Relaxed structures from a DFT study of a free-standing (10-10) film of 12 cation layers cut from α (corundum, R-3c) Al2O3; indexed on a 4.8 × 4.8 × 13.0 Å cell, with 3 × (O replaced by 2 F) on each face per 62 Å² cell

They can include metastable forms, forms that only their symmetry keeps from distorting, and reference structures, such as a clean host or a free molecule. Many lattices were held, and may come from another functional. Learned potentials proposed many of the starting structures, and made any amorphous part.

A film (48 Al, 12 F and 66 O atoms), relaxed in r2SCAN+rVV10:
126
Lattice="4.7496 0 0 0 12.9631 0 0 0 31.4" pbc="T T F"
F 3.08 5.438 6.978
F 2.16 2.668 7.062
F 2.474 12.637 7.066
F 1.79 9.932 7.215
Al 2.228 1.128 7.955
Al 2.381 4.198 8.128
F 4.045 3.4 8.235
O 1.073 5.489 8.162
Al 2.588 10.957 8.245
O 0.565 1.082 8.338
Al 2.461 6.688 8.268
O 3.984 7.574 8.348
F 4.232 11.589 8.253
Al 0.049 6.193 9.426
O 3.217 1.158 9.455
Al 4.739 2.396 9.519
O 3.158 5.398 9.473
O 1.445 7.66 9.485
O 1.69 11.852 9.462
Al 0.12 12.747 9.534
O 1.64 3.259 9.601
Al 4.643 8.741 9.588
O 3.154 9.79 9.616
O 0.708 1.104 10.817
Al 2.359 1.945 10.912
O 3.823 3.238 10.91
Al 2.377 4.576 10.906
O 3.979 7.585 10.857
Al 2.339 8.432 10.907
O 0.901 9.718 10.863
Al 2.39 11.055 10.922
O 0.737 5.43 11.002
O 4.035 11.924 10.993
O 1.64 3.255 12.154
O 3.087 9.752 12.158
Al 4.735 0.252 12.281
Al 4.743 4.094 12.267
O 3.292 5.402 12.286
Al 4.737 6.725 12.269
Al 0.004 10.573 12.256
O 1.45 11.888 12.277
O 3.087 1.089 12.379
O 1.632 7.579 12.386
O 0.723 5.41 13.531
O 4.013 11.894 13.525
O 0.912 1.091 13.647
Al 2.369 2.414 13.645
Al 2.368 6.253 13.643
Al 2.368 8.892 13.646
Al 2.364 12.734 13.647
O 3.818 7.572 13.651
O 0.718 9.734 13.747
O 4.017 3.249 13.754
O 3.097 1.089 14.9
O 1.638 7.573 14.905
Al 4.743 1.933 15.016
O 1.449 3.252 15.014
Al 4.742 4.572 15.013
Al 4.741 8.41 15.014
O 3.287 9.735 15.015
Al 4.742 11.052 15.01
O 3.095 5.413 15.128
O 1.639 11.893 15.129
O 4.016 3.251 16.272
O 0.722 9.734 16.271
Al 2.37 0.253 16.387
Al 2.368 4.092 16.388
O 0.912 5.412 16.386
Al 2.368 6.731 16.384
Al 2.369 10.575 16.391
O 3.824 11.892 16.386
O 0.724 1.091 16.496
O 4.014 7.575 16.5
O 3.094 5.415 17.646
O 1.643 11.894 17.654
O 3.293 1.092 17.75
Al 4.743 2.412 17.757
Al 4.742 6.251 17.756
O 1.449 7.574 17.753
Al 4.746 8.894 17.753
Al 4.743 12.737 17.755
O 1.638 3.254 17.869
O 3.097 9.733 17.875
O 0.729 1.085 19.015
O 4.024 7.575 19.021
Al 2.374 1.939 19.131
O 3.818 3.262 19.115
Al 2.368 4.57 19.133
Al 2.376 8.412 19.12
O 0.911 9.739 19.123
Al 2.357 11.054 19.145
O 0.721 5.409 19.246
O 4.024 11.876 19.243
O 1.623 3.235 20.398
O 3.075 9.703 20.407
Al 0.022 0.232 20.494
O 3.131 1.079 20.544
Al 4.733 4.088 20.494
O 3.287 5.427 20.49
Al 0.002 6.72 20.488
Al 4.72 10.572 20.478
O 1.46 11.909 20.538
O 1.653 7.56 20.583
O 0.721 5.406 21.799
O 3.956 11.837 21.786
Al 2.467 12.886 21.814
O 0.915 1.005 21.916
O 3.952 3.267 21.927
Al 2.371 6.268 21.881
O 3.893 7.506 21.945
Al 2.241 8.88 21.866
O 0.671 9.774 21.937
Al 2.311 2.471 21.974
O 3.126 1.091 23.053
Al 4.648 1.978 23.132
O 1.796 7.582 23.062
F 2.88 10.037 23.147
O 1.287 3.176 23.239
F 3.064 5.265 23.165
Al 4.523 10.669 23.156
Al 4.728 4.468 23.272
Al 0.133 7.537 23.445
F 0.579 11.693 24.183
F 0.199 5.997 24.338
F 4.638 8.991 24.334
F 4.028 3.229 24.422

A film (48 Al, 12 F and 66 O atoms), relaxed in r2SCAN+rVV10:
126
Lattice="4.7496 0 0 0 12.9631 0 0 0 31.6" pbc="T T F"
F 1.654 11.903 7.008
F 2.266 6.14 7.097
F 2.573 9.134 7.093
F 2.955 3.436 7.248
Al 2.51 7.594 7.985
Al 2.355 10.664 8.158
O 3.664 11.955 8.191
Al 2.277 0.191 8.298
Al 2.151 4.461 8.274
F 0.507 5.093 8.282
F 0.691 9.868 8.267
O 0.754 1.077 8.376
O 4.174 7.549 8.367
O 3.293 1.163 9.513
O 3.049 5.357 9.491
O 1.521 7.625 9.485
Al 4.749 8.864 9.55
O 1.58 11.864 9.503
Al 4.688 12.66 9.455
Al 0.096 2.244 9.615
O 1.585 3.293 9.643
Al 4.619 6.251 9.563
O 3.098 9.726 9.632
O 4.031 7.571 10.847
O 0.761 1.088 10.885
Al 2.401 1.936 10.934
O 3.839 3.222 10.89
Al 2.38 8.411 10.942
O 0.916 9.704 10.942
Al 2.362 11.043 10.935
Al 2.35 4.559 10.95
O 0.705 5.428 11.021
O 4.002 11.896 11.031
O 1.654 3.255 12.185
O 3.1 9.721 12.186
Al 0.003 0.228 12.297
Al 4.737 4.077 12.282
O 3.291 5.392 12.305
Al 0.006 6.719 12.31
Al 4.747 10.559 12.3
O 1.448 11.868 12.316
O 3.108 1.081 12.412
O 1.654 7.556 12.409
O 0.728 5.398 13.552
O 4.018 11.875 13.562
O 0.924 1.073 13.678
Al 2.375 2.392 13.672
Al 2.377 6.238 13.674
O 3.83 7.558 13.677
Al 2.374 8.882 13.677
Al 2.373 12.717 13.673
O 4.023 3.236 13.773
O 0.724 9.716 13.787
O 3.104 1.074 14.93
O 1.646 7.557 14.93
Al 0.001 1.91 15.04
O 1.455 3.238 15.039
Al 0.001 4.554 15.034
Al 4.749 8.4 15.049
O 3.293 9.718 15.049
Al 0 11.038 15.046
O 3.103 5.397 15.153
O 1.647 11.877 15.161
O 4.021 3.235 16.296
O 0.728 9.719 16.309
Al 2.373 0.227 16.407
Al 2.375 4.079 16.409
O 0.92 5.396 16.411
Al 2.375 6.721 16.413
Al 2.377 10.557 16.432
O 3.831 11.874 16.418
O 0.73 1.075 16.526
O 4.022 7.558 16.527
O 3.102 5.399 17.671
O 1.651 11.878 17.69
O 3.297 1.071 17.764
Al 4.745 2.39 17.776
Al 0 6.244 17.775
O 1.456 7.561 17.781
Al 0.004 8.891 17.797
Al 4.749 12.708 17.796
O 1.642 3.235 17.896
O 3.103 9.717 17.906
O 0.719 1.072 19.048
O 4.03 7.56 19.043
Al 2.369 1.896 19.108
O 3.818 3.242 19.138
Al 2.382 8.411 19.15
Al 2.379 4.56 19.152
O 0.917 9.727 19.175
Al 2.363 11.055 19.204
O 0.727 5.392 19.268
O 4.027 11.865 19.281
O 1.628 3.231 20.427
O 3.091 9.696 20.431
Al 0 0.196 20.544
Al 4.737 4.083 20.507
O 3.298 5.408 20.521
Al 0.014 6.718 20.502
O 3.109 1.059 20.569
O 1.666 7.537 20.602
Al 4.737 10.551 20.577
O 1.458 11.903 20.588
Al 2.432 2.283 21.759
O 0.746 5.35 21.818
O 4.001 11.876 21.83
O 0.917 1.115 21.931
O 3.954 3.263 21.943
Al 2.378 6.268 21.909
Al 2.287 8.88 21.899
O 3.915 7.463 21.955
O 0.685 9.725 22.033
Al 2.394 12.703 22.082
O 3.064 1.192 23.099
Al 4.628 1.95 23.133
O 1.82 7.55 23.072
F 3.113 9.846 23.11
F 2.95 5.137 23.219
Al 4.668 4.651 23.279
Al 4.681 10.836 23.324
F 1.513 11.817 23.316
Al 0.163 7.791 23.425
O 0.637 3.243 23.989
F 0.033 6.198 24.279
F 0.163 9.154 24.469
F 4.11 11.755 24.592

A film (48 Al, 12 F and 66 O atoms), relaxed in r2SCAN+rVV10:
126
Lattice="4.7496 0 0 0 12.9631 0 0 0 31.7" pbc="T T F"
F 1.738 3.368 6.982
F 2.534 5.966 7.113
F 2.404 8.922 7.303
O 3.014 11.875 7.594
Al 2.537 7.33 8.155
F 3.888 3.3 8.265
Al 2.306 4.282 8.255
Al 2.293 10.468 8.304
Al 2.256 0.205 8.448
F 0.575 9.983 8.366
O 0.692 0.963 8.48
F 0.737 5.271 8.47
O 4.195 7.57 8.508
Al 0.02 2.415 9.499
O 3.061 5.393 9.548
O 3.295 1.04 9.65
O 1.54 7.655 9.626
O 1.582 11.855 9.638
Al 4.662 6.239 9.68
Al 0.003 8.85 9.673
O 1.627 3.241 9.75
O 3.121 9.767 9.765
Al 0.06 12.835 9.822
O 0.736 1.096 11.011
Al 2.377 1.959 11.036
O 3.834 3.215 10.993
Al 2.363 4.568 11.004
O 4.042 7.581 10.979
O 0.717 5.422 11.149
Al 2.39 8.4 11.079
O 0.924 9.71 11.061
Al 2.365 11.035 11.074
O 4.005 11.888 11.153
O 1.654 3.254 12.298
O 3.104 9.727 12.312
Al 4.739 4.064 12.375
O 3.293 5.391 12.406
Al 0.009 6.708 12.43
Al 0.006 10.558 12.429
O 1.446 11.876 12.442
Al 4.746 0.258 12.472
O 3.096 1.083 12.531
O 1.656 7.558 12.538
O 0.73 5.401 13.673
O 4.019 11.883 13.684
O 0.925 1.084 13.815
Al 2.377 2.41 13.782
Al 2.381 6.229 13.782
O 3.833 7.559 13.799
Al 2.378 8.875 13.806
Al 2.373 12.728 13.802
O 4.028 3.24 13.889
O 0.729 9.72 13.911
O 3.107 1.08 15.051
Al 0.004 4.562 15.146
O 1.649 7.562 15.052
Al 0.001 1.926 15.17
O 1.458 3.244 15.16
Al 0.002 8.399 15.169
O 3.297 9.723 15.17
Al 0.003 11.039 15.173
O 3.106 5.399 15.269
O 1.649 11.883 15.283
O 4.023 3.241 16.416
O 0.731 9.725 16.43
Al 2.376 0.235 16.53
Al 2.377 4.084 16.526
O 0.922 5.401 16.529
Al 2.377 6.725 16.53
O 3.833 11.88 16.539
O 0.733 1.082 16.649
O 4.024 7.563 16.647
Al 2.38 10.562 16.553
O 3.104 5.405 17.789
O 1.654 11.885 17.81
O 3.3 1.078 17.885
Al 4.748 2.396 17.898
Al 0.003 6.249 17.893
O 1.459 7.566 17.9
Al 0.007 8.895 17.917
Al 0.002 12.715 17.917
O 1.645 3.241 18.015
O 3.106 9.723 18.026
O 0.722 1.078 19.168
Al 2.371 1.903 19.228
O 4.033 7.566 19.161
O 3.821 3.248 19.257
Al 2.382 4.566 19.27
Al 2.386 8.416 19.268
O 0.921 9.733 19.293
Al 2.366 11.06 19.324
O 0.73 5.398 19.386
O 4.03 11.871 19.401
O 1.631 3.237 20.546
O 3.095 9.702 20.55
Al 4.74 4.09 20.624
O 3.301 5.415 20.638
Al 0.018 6.725 20.62
Al 0.003 0.202 20.664
O 3.112 1.066 20.689
O 1.67 7.544 20.72
Al 4.741 10.557 20.695
O 1.461 11.909 20.706
Al 2.435 2.292 21.879
O 0.75 5.359 21.933
O 4.004 11.884 21.949
O 0.921 1.121 22.049
Al 2.381 6.275 22.026
Al 2.291 8.886 22.018
O 3.958 3.271 22.061
O 3.918 7.47 22.072
O 0.689 9.733 22.151
Al 2.397 12.712 22.198
O 3.068 1.2 23.219
Al 4.633 1.958 23.249
O 1.824 7.556 23.19
F 3.117 9.852 23.23
F 2.955 5.144 23.333
Al 4.673 4.659 23.394
Al 4.686 10.844 23.445
F 1.517 11.825 23.433
Al 0.166 7.798 23.543
O 0.648 3.251 24.099
F 0.036 6.205 24.396
F 0.17 9.162 24.587
F 4.118 11.759 24.718

A film (48 Al, 12 F and 66 O atoms), relaxed in r2SCAN+rVV10:
126
Lattice="4.7496 0 0 0 12.9631 0 0 0 31.4" pbc="T T F"
F 3.086 5.421 6.981
F 2.166 2.653 7.064
F 2.48 12.623 7.066
F 1.8 9.917 7.208
Al 2.233 1.113 7.956
Al 2.387 4.182 8.131
F 4.051 3.385 8.238
O 1.078 5.472 8.164
Al 2.594 10.942 8.243
O 0.57 1.067 8.339
Al 2.465 6.671 8.27
O 3.989 7.557 8.349
F 4.237 11.574 8.253
Al 0.054 6.177 9.428
O 3.222 1.143 9.457
Al 4.744 2.381 9.521
O 3.163 5.382 9.476
O 1.45 7.644 9.485
O 1.695 11.836 9.461
Al 0.126 12.731 9.534
O 1.645 3.243 9.604
Al 4.647 8.725 9.588
O 3.159 9.774 9.614
O 0.713 1.089 10.818
Al 2.364 1.929 10.913
O 3.828 3.222 10.913
Al 2.382 4.561 10.908
O 3.983 7.569 10.857
Al 2.343 8.416 10.907
O 0.905 9.703 10.861
Al 2.394 11.039 10.92
O 0.742 5.413 11.004
O 4.039 11.909 10.992
O 1.644 3.239 12.157
O 3.091 9.736 12.156
Al 4.739 0.237 12.281
Al 4.747 4.078 12.27
O 3.297 5.386 12.289
Al 4.741 6.71 12.27
Al 0.007 10.558 12.254
O 1.454 11.873 12.275
O 3.091 1.074 12.38
O 1.636 7.563 12.386
O 0.728 5.395 13.534
O 4.018 11.879 13.523
O 0.916 1.076 13.648
Al 2.372 2.399 13.647
Al 2.372 6.237 13.647
Al 2.371 8.875 13.644
Al 2.368 12.719 13.645
O 3.822 7.556 13.651
O 0.722 9.718 13.744
O 4.021 3.234 13.758
O 3.1 1.075 14.902
O 1.641 7.557 14.904
Al 4.746 1.918 15.017
O 1.453 3.237 15.019
Al 4.746 4.558 15.016
Al 4.744 8.396 15.013
O 3.291 9.721 15.011
Al 4.746 11.037 15.008
O 3.099 5.397 15.134
O 1.643 11.879 15.124
O 4.018 3.237 16.277
O 0.724 9.719 16.267
Al 2.372 0.235 16.384
Al 2.371 4.079 16.393
O 0.916 5.395 16.39
Al 2.37 6.721 16.387
Al 2.371 10.558 16.385
O 3.828 11.879 16.382
O 0.726 1.078 16.499
O 4.017 7.559 16.497
O 1.647 11.882 17.643
O 3.098 5.398 17.657
O 3.292 1.077 17.753
Al 4.745 2.397 17.755
Al 4.747 6.241 17.757
O 1.448 7.56 17.75
Al 4.749 8.879 17.754
Al 4.748 12.717 17.753
O 1.644 3.237 17.877
O 3.104 9.722 17.867
O 0.718 1.079 19.02
O 4.013 7.553 19.015
Al 2.366 1.917 19.12
O 3.831 3.243 19.125
Al 2.385 4.559 19.147
Al 2.369 8.406 19.131
O 0.924 9.73 19.112
Al 2.375 11.038 19.13
O 0.719 5.38 19.244
O 4.021 11.877 19.244
O 1.667 3.208 20.408
O 3.119 9.703 20.397
Al 4.742 0.224 20.488
Al 0.022 4.077 20.479
O 3.284 5.414 20.54
Al 4.721 6.7 20.495
O 1.612 7.547 20.544
Al 0.01 10.556 20.492
O 1.456 11.895 20.487
O 3.091 1.065 20.582
O 0.788 5.343 21.786
Al 2.276 6.392 21.814
O 4.023 11.874 21.797
O 0.851 1.011 21.943
Al 2.503 2.386 21.866
O 4.074 3.279 21.938
O 3.829 7.474 21.916
O 0.792 9.735 21.925
Al 2.373 12.736 21.879
Al 2.433 8.94 21.974
O 2.948 1.087 23.062
F 1.866 3.543 23.147
O 1.619 7.56 23.053
Al 0.096 8.447 23.131
Al 0.222 4.175 23.155
O 3.458 9.645 23.238
F 1.681 11.732 23.162
Al 0.017 10.936 23.27
Al 4.611 1.043 23.444
F 4.169 5.2 24.184
F 0.107 2.496 24.333
F 4.549 12.466 24.336
F 0.719 9.698 24.419

A film (48 Al, 12 F and 66 O atoms), relaxed in r2SCAN+rVV10:
126
Lattice="4.7496 0 0 0 12.9631 0 0 0 31.7" pbc="T T F"
F 2.751 9.887 7.016
F 3.027 5.321 7.253
F 2.329 2.416 7.451
O 3.353 12.251 8.215
Al 2.371 0.797 8.391
Al 2.408 4.014 8.414
F 3.866 7.509 8.436
F 0.685 9.716 8.383
Al 2.35 10.699 8.417
O 1.022 5.379 8.467
Al 2.383 6.523 8.519
O 0.666 1.005 8.619
F 4.115 3.368 8.586
Al 4.613 12.654 9.598
O 3.176 5.395 9.732
O 1.419 7.574 9.682
O 1.41 11.708 9.658
Al 0.064 2.322 9.849
Al 0.091 6.102 9.812
Al 4.738 8.891 9.765
O 3.11 9.735 9.82
O 3.292 1.186 9.861
O 1.682 3.247 9.929
O 4.019 7.548 10.962
O 0.757 1.125 11.129
Al 2.364 8.41 11.13
Al 2.298 11.06 11.118
Al 2.384 1.943 11.243
O 3.867 3.255 11.223
Al 2.427 4.54 11.199
O 0.898 9.666 11.162
O 3.945 11.899 11.203
O 0.784 5.401 11.315
O 3.083 9.712 12.376
Al 4.745 0.242 12.502
O 1.683 3.262 12.472
O 3.325 5.421 12.547
Al 0 6.729 12.523
Al 4.714 10.563 12.503
O 1.415 11.871 12.515
Al 0.031 4.078 12.577
O 1.65 7.555 12.615
O 3.106 1.076 12.681
O 0.737 5.406 13.816
O 3.999 11.867 13.764
O 0.919 1.068 13.92
Al 2.388 2.392 13.946
Al 2.381 6.243 13.911
O 3.829 7.574 13.883
Al 2.365 8.888 13.881
Al 2.359 12.717 13.892
O 4.035 3.241 14.046
O 0.716 9.721 13.993
O 1.648 7.564 15.15
O 3.108 1.076 15.181
Al 0.007 1.912 15.287
O 1.463 3.237 15.302
Al 0.006 4.56 15.296
Al 4.747 8.405 15.265
O 3.288 9.722 15.259
Al 4.744 11.042 15.255
O 3.108 5.406 15.398
O 1.642 11.878 15.379
O 0.725 9.719 16.521
Al 2.377 0.234 16.648
O 4.027 3.242 16.553
Al 2.375 6.726 16.645
Al 2.372 10.558 16.639
O 3.831 11.878 16.639
Al 2.381 4.082 16.668
O 0.926 5.402 16.659
O 4.022 7.563 16.75
O 0.732 1.076 16.769
O 3.105 5.402 17.923
O 1.651 11.88 17.902
O 3.298 1.074 18.02
Al 0.003 2.397 18.026
Al 0.003 6.245 18.022
O 1.453 7.565 18.008
Al 0.004 8.883 18.011
Al 0.002 12.716 18.014
O 1.652 3.238 18.148
O 3.108 9.722 18.124
O 0.725 1.079 19.287
O 4.019 7.555 19.275
Al 2.373 1.916 19.387
O 3.838 3.243 19.393
Al 2.392 4.559 19.414
Al 2.374 8.408 19.391
O 0.929 9.73 19.372
Al 2.38 11.038 19.39
O 0.725 5.382 19.509
O 4.027 11.876 19.505
O 1.675 3.208 20.676
Al 0.03 4.078 20.746
O 3.125 9.702 20.657
O 1.463 11.894 20.749
Al 4.749 0.222 20.751
O 3.098 1.063 20.848
O 3.29 5.415 20.804
Al 4.727 6.7 20.757
O 1.618 7.547 20.805
Al 0.016 10.555 20.754
Al 2.511 2.385 22.132
O 0.794 5.343 22.051
Al 2.282 6.392 22.076
O 4.03 11.872 22.058
Al 2.38 12.735 22.142
O 0.858 1.009 22.207
O 4.081 3.278 22.204
O 3.835 7.474 22.177
Al 2.44 8.94 22.235
O 0.798 9.734 22.186
O 2.955 1.085 23.327
O 1.625 7.56 23.314
F 1.874 3.544 23.412
Al 0.229 4.174 23.421
Al 0.102 8.446 23.393
F 1.689 11.728 23.423
O 3.464 9.645 23.5
Al 0.024 10.935 23.532
Al 4.619 1.041 23.706
F 4.174 5.199 24.447
F 0.117 2.494 24.595
F 4.557 12.463 24.596
F 0.723 9.696 24.684

A film (48 Al, 12 F and 66 O atoms), relaxed in r2SCAN+rVV10:
126
Lattice="4.7496 0 0 0 12.9631 0 0 0 31.6" pbc="T T F"
F 3.081 5.425 6.98
F 2.162 2.655 7.066
F 2.478 12.625 7.07
F 1.795 9.918 7.217
Al 2.23 1.115 7.958
Al 2.384 4.185 8.132
F 4.048 3.387 8.239
O 1.075 5.475 8.166
Al 2.592 10.944 8.248
O 0.567 1.068 8.341
Al 2.463 6.674 8.273
F 4.236 11.575 8.255
O 3.987 7.559 8.353
Al 0.051 6.179 9.431
O 3.219 1.145 9.458
Al 4.741 2.383 9.522
O 3.16 5.384 9.477
O 1.448 7.646 9.489
O 1.693 11.838 9.465
Al 0.124 12.733 9.537
O 1.641 3.245 9.605
Al 4.645 8.727 9.592
O 3.157 9.776 9.618
O 0.71 1.09 10.82
Al 2.361 1.931 10.914
O 3.825 3.224 10.914
Al 2.378 4.562 10.909
O 3.981 7.57 10.861
Al 2.341 8.418 10.911
O 0.904 9.704 10.866
Al 2.392 11.041 10.924
O 0.739 5.416 11.007
O 4.037 11.91 10.995
O 1.64 3.241 12.158
O 3.089 9.737 12.16
Al 4.736 0.238 12.283
Al 4.743 4.079 12.272
O 3.293 5.388 12.29
Al 4.739 6.711 12.274
Al 0.006 10.559 12.258
O 1.451 11.874 12.279
O 3.087 1.075 12.382
O 1.634 7.564 12.39
O 0.723 5.396 13.537
O 4.015 11.88 13.527
O 0.912 1.077 13.65
Al 2.367 2.399 13.648
Al 2.369 6.238 13.648
Al 2.369 8.877 13.649
Al 2.365 12.72 13.649
O 3.819 7.557 13.655
O 0.72 9.719 13.748
O 4.016 3.235 13.758
O 3.094 1.076 14.903
O 1.639 7.558 14.91
Al 4.741 1.918 15.017
O 1.446 3.238 15.017
Al 4.74 4.558 15.019
Al 4.742 8.396 15.016
O 3.29 9.721 15.015
Al 4.743 11.039 15.012
O 3.093 5.398 15.134
O 1.641 11.879 15.13
O 4.011 3.236 16.275
O 0.725 9.718 16.27
Al 2.367 0.238 16.389
Al 2.365 4.075 16.39
O 0.91 5.397 16.396
Al 2.368 6.716 16.391
Al 2.372 10.56 16.391
O 3.826 11.88 16.388
O 0.719 1.077 16.498
O 4.017 7.558 16.505
O 3.094 5.4 17.655
O 1.643 11.883 17.654
O 3.283 1.076 17.757
Al 4.736 2.392 17.756
Al 4.742 6.241 17.769
O 1.45 7.554 17.765
Al 4.747 8.882 17.75
Al 4.744 12.724 17.762
O 1.628 3.24 17.87
O 3.106 9.721 17.862
O 0.708 1.076 19.021
O 4.023 7.563 19.03
Al 2.36 1.903 19.146
O 3.806 3.241 19.111
Al 2.361 4.548 19.128
Al 2.374 8.403 19.127
O 0.932 9.721 19.107
Al 2.371 11.057 19.145
O 0.722 5.405 19.27
O 4.025 11.876 19.252
O 1.612 3.237 20.388
O 3.125 9.716 20.358
Al 4.73 0.226 20.513
Al 4.726 4.075 20.453
O 3.294 5.406 20.493
Al 4.741 6.741 20.524
Al 0.017 10.557 20.46
O 1.446 11.892 20.533
O 3.084 1.06 20.595
O 1.65 7.553 20.628
O 3.969 11.832 21.827
O 0.887 1.046 21.892
Al 2.296 2.409 21.935
O 3.924 3.278 21.902
O 0.731 5.437 21.853
Al 2.381 6.254 21.851
O 3.793 7.522 21.92
Al 2.424 8.952 21.865
O 0.796 9.717 21.887
Al 2.379 12.783 21.979
O 3.127 1.102 23.089
Al 4.638 1.988 23.106
F 1.585 7.606 23.086
Al 0.019 10.781 23.106
O 1.282 3.184 23.2
Al 4.686 4.429 23.166
F 3.141 5.367 23.214
O 3.366 9.626 23.228
F 1.41 11.905 23.327
Al 4.597 8.272 23.469
F 4.031 3.292 24.4
F 0.657 9.678 24.401
F 4.379 7.081 24.62
